Relaxed structures from a DFT study of these cases:
- Mg in place of one Pt atom in the top plane of the Pt(111) surface
- Mg in place of one Pt atom 2.3 Å below the Pt(111) surface
- Mg in place of one Pt atom 4.6 Å below the Pt(111) surface

They can include metastable forms, forms that only their symmetry keeps from distorting, and reference structures, such as a clean host or a free molecule. Many lattices were held, and may come from another functional. Learned potentials proposed many of the starting structures, and made any amorphous part.

A slab (1 Mg and 41 Pt atoms), relaxed in rev-vdW-DF2 with the first 14 atoms held:
42
Lattice="7.3901 0 0 -3.695 6.4 0 0 0 24.9" pbc="T T F"
Pt 4.223 0.61 5.5
Pt -0.528 1.524 5.5
Pt 2.111 2.438 5.5
Pt 4.751 3.352 5.5
Pt 0 4.267 5.5
Pt 2.639 5.181 5.5
Pt -2.112 6.095 5.5
Pt 5.807 0.305 7.781
Pt 1.056 1.219 7.781
Pt 3.695 2.133 7.781
Pt -1.056 3.048 7.781
Pt 1.584 3.962 7.781
Pt 4.223 4.876 7.781
Pt -0.528 5.79 7.781
Pt 7.382 0 10.045
Pt 2.642 0.908 10.045
Pt 0.531 2.749 10.045
Pt 5.274 1.828 10.058
Pt 3.169 3.661 10.058
Pt -1.582 4.568 10.057
Pt 1.055 5.485 10.069
Pt 4.221 0.603 12.349
Pt -0.532 1.523 12.306
Pt 2.11 2.44 12.306
Pt 4.749 3.353 12.33
Pt 0.005 4.27 12.349
Pt 2.631 5.185 12.349
Pt -2.112 6.093 12.305
Pt 1.052 1.219 14.56
Pt 3.686 2.134 14.59
Pt -1.057 3.042 14.59
Pt 4.223 4.882 14.589
Pt 5.792 0.286 14.658
Pt 1.569 3.979 14.658
Pt -0.511 5.791 14.658
Pt 2.643 0.956 16.882
Pt 5.282 1.83 16.883
Pt 0.482 2.73 16.882
Pt 3.158 3.648 16.883
Pt -1.595 4.58 16.883
Pt -3.67 6.374 16.882
Mg 1.051 5.486 17.117

A slab (1 Mg and 41 Pt atoms), relaxed in rev-vdW-DF2 with the first 14 atoms held:
42
Lattice="7.3901 0 0 -3.695 6.4 0 0 0 24.9" pbc="T T F"
Pt 4.223 0.61 5.5
Pt -0.528 1.524 5.5
Pt 2.111 2.438 5.5
Pt 4.751 3.352 5.5
Pt 0 4.267 5.5
Pt 2.639 5.181 5.5
Pt -2.112 6.095 5.5
Pt 5.807 0.305 7.781
Pt 1.056 1.219 7.781
Pt 3.695 2.133 7.781
Pt -1.056 3.048 7.781
Pt 1.584 3.962 7.781
Pt 4.223 4.876 7.781
Pt -0.528 5.79 7.781
Pt 2.645 0.92 10.045
Pt 5.278 1.821 10.045
Pt 1.047 5.49 10.045
Pt 0.526 2.743 10.053
Pt 3.166 3.663 10.072
Pt -1.589 4.57 10.071
Pt -3.692 6.399 10.071
Pt 4.22 0.611 12.336
Pt -0.537 1.538 12.322
Pt 2.102 2.428 12.322
Pt 0.012 4.268 12.321
Pt 4.73 3.369 12.353
Pt 2.659 5.192 12.353
Pt -2.118 6.073 12.352
Pt 5.842 0.332 14.592
Pt 1.078 1.187 14.577
Pt 3.649 2.156 14.592
Pt -1.103 3.043 14.577
Pt 1.594 4.003 14.577
Pt -0.53 5.745 14.592
Mg 4.219 4.877 14.68
Pt 0.523 2.743 16.829
Pt 2.631 0.896 16.874
Pt 5.261 1.841 16.874
Pt 3.163 3.669 16.898
Pt -1.598 4.565 16.898
Pt 1.07 5.49 16.874
Pt -3.689 6.394 16.898

A slab (1 Mg and 41 Pt atoms), relaxed in rev-vdW-DF2 with the first 14 atoms held:
42
Lattice="7.3901 0 0 -3.695 6.4 0 0 0 24.9" pbc="T T F"
Pt 4.223 0.61 5.5
Pt -0.528 1.524 5.5
Pt 2.111 2.438 5.5
Pt 4.751 3.352 5.5
Pt 0 4.267 5.5
Pt 2.639 5.181 5.5
Pt -2.112 6.095 5.5
Pt 5.807 0.305 7.781
Pt 1.056 1.219 7.781
Pt 3.695 2.133 7.781
Pt -1.056 3.048 7.781
Pt 1.584 3.962 7.781
Pt 4.223 4.876 7.781
Pt -0.528 5.79 7.781
Pt -0.002 0.005 10.057
Pt 2.636 0.909 10.057
Pt 5.267 1.842 10.07
Pt 0.534 2.742 10.057
Pt 3.186 3.66 10.07
Pt -1.59 4.554 10.07
Pt 1.056 5.485 10.072
Pt 4.202 0.635 12.323
Pt -0.56 1.513 12.315
Pt 2.119 2.47 12.316
Mg 4.751 3.352 12.336
Pt -0.012 4.234 12.322
Pt 2.673 5.186 12.322
Pt -2.087 6.072 12.316
Pt 5.812 0.296 14.584
Pt 1.055 1.219 14.578
Pt 3.693 2.14 14.566
Pt -1.062 3.042 14.565
Pt 1.573 3.961 14.584
Pt 4.23 4.873 14.565
Pt -0.525 5.8 14.584
Pt -0.011 0.026 16.911
Pt 2.62 0.894 16.912
Pt 5.275 1.834 16.864
Pt 0.554 2.739 16.911
Pt 3.172 3.657 16.864
Pt -1.588 4.567 16.865
Pt 1.054 5.486 16.884
